Relaxed point defects in Mn3WO6 (R3)

Each is one defect in a periodic cell, named by the atoms that it adds and removes. Nearby atoms may have rearranged, and its site needn't be the most stable one. Unless it was free, the lattice is the bulk crystal's, which may come from another functional.

One O vacancy (Mn24O47W8, net moment 40 μB), relaxed in r2SCAN+U:
79
Lattice="5.3255 9.224 0 0 -18.4479 0 0 6.1493 -9.3811" pbc="T T T"
W 2.63 -1.535 -8.828
W 2.697 7.673 -8.845
W 5.305 12.314 -8.836
W 5.304 3.045 -8.733
O 1.095 -7.572 -8.01
O 1.057 -10.935 -7.938
O 3.706 -6.275 -7.889
O 0.623 -4.639 -7.917
O 3.593 -2.868 -7.923
O 1.036 -1.684 -7.884
O 3.34 -0.049 -7.923
O 0.94 1.758 -7.923
O 3.598 2.96 -7.948
O 0.661 4.574 -7.913
O 3.629 6.331 -7.925
O 3.38 9.133 -7.925
Mn 0.018 -9.228 -7.159
Mn 2.651 -4.598 -7.113
Mn 0.009 0.017 -7.122
Mn 2.631 4.636 -7.119
Mn 2.653 -7.677 -6.387
Mn 5.32 -3.068 -6.378
Mn 2.657 1.554 -6.379
Mn 5.306 6.162 -6.364
O 1.512 -9.166 -5.45
O 1.967 -5.931 -5.453
O 4.625 -1.324 -5.483
O 1.495 0.091 -5.456
O 4.517 1.288 -5.476
O 4.617 7.895 -5.452
O 4.496 10.506 -5.451
O 4.166 -4.519 -5.434
O 1.846 -3.322 -5.444
O 1.95 3.275 -5.437
O 4.159 4.682 -5.443
O 1.835 5.886 -5.448
Mn 2.657 -1.51 -4.884
Mn 0.003 -6.134 -4.829
Mn 2.658 7.675 -4.828
Mn 5.307 12.307 -4.832
W 5.323 0.007 -4.169
W 2.667 -4.585 -4.131
W 2.648 4.607 -4.136
W 5.303 9.233 -4.145
O 1.029 -13.989 -3.197
O 0.898 -10.548 -3.197
O 3.681 -9.376 -3.218
O 0.668 -7.731 -3.24
O 3.605 -5.925 -3.213
O 1.037 -4.756 -3.219
O 3.346 -3.107 -3.177
O 0.934 -1.326 -3.234
O 3.688 -0.171 -3.236
O 0.658 1.487 -3.215
O 3.605 3.285 -3.209
O 3.324 6.106 -3.227
Mn 2.65 -7.675 -2.427
Mn 2.654 1.517 -2.445
Mn 5.302 6.149 -2.435
Mn 0.017 -12.288 -2.338
Mn 2.651 -10.752 -1.657
Mn 5.315 -6.136 -1.652
Mn 2.624 -1.549 -1.74
Mn 5.307 3.064 -1.66
O 1.511 -12.214 -0.775
O 1.913 -9.016 -0.755
O 4.153 -7.621 -0.773
O 1.835 -6.408 -0.761
O 4.599 -4.35 -0.754
O 1.497 -2.984 -0.783
O 1.998 0.142 -0.778
O 4.206 1.531 -0.773
O 1.875 2.762 -0.793
O 4.617 4.813 -0.757
O 4.507 7.433 -0.767
Mn 5.273 -0.174 -0.25
Mn 2.628 -4.593 -0.161
Mn 0.012 0.016 -0.172
Mn 2.627 4.616 -0.211
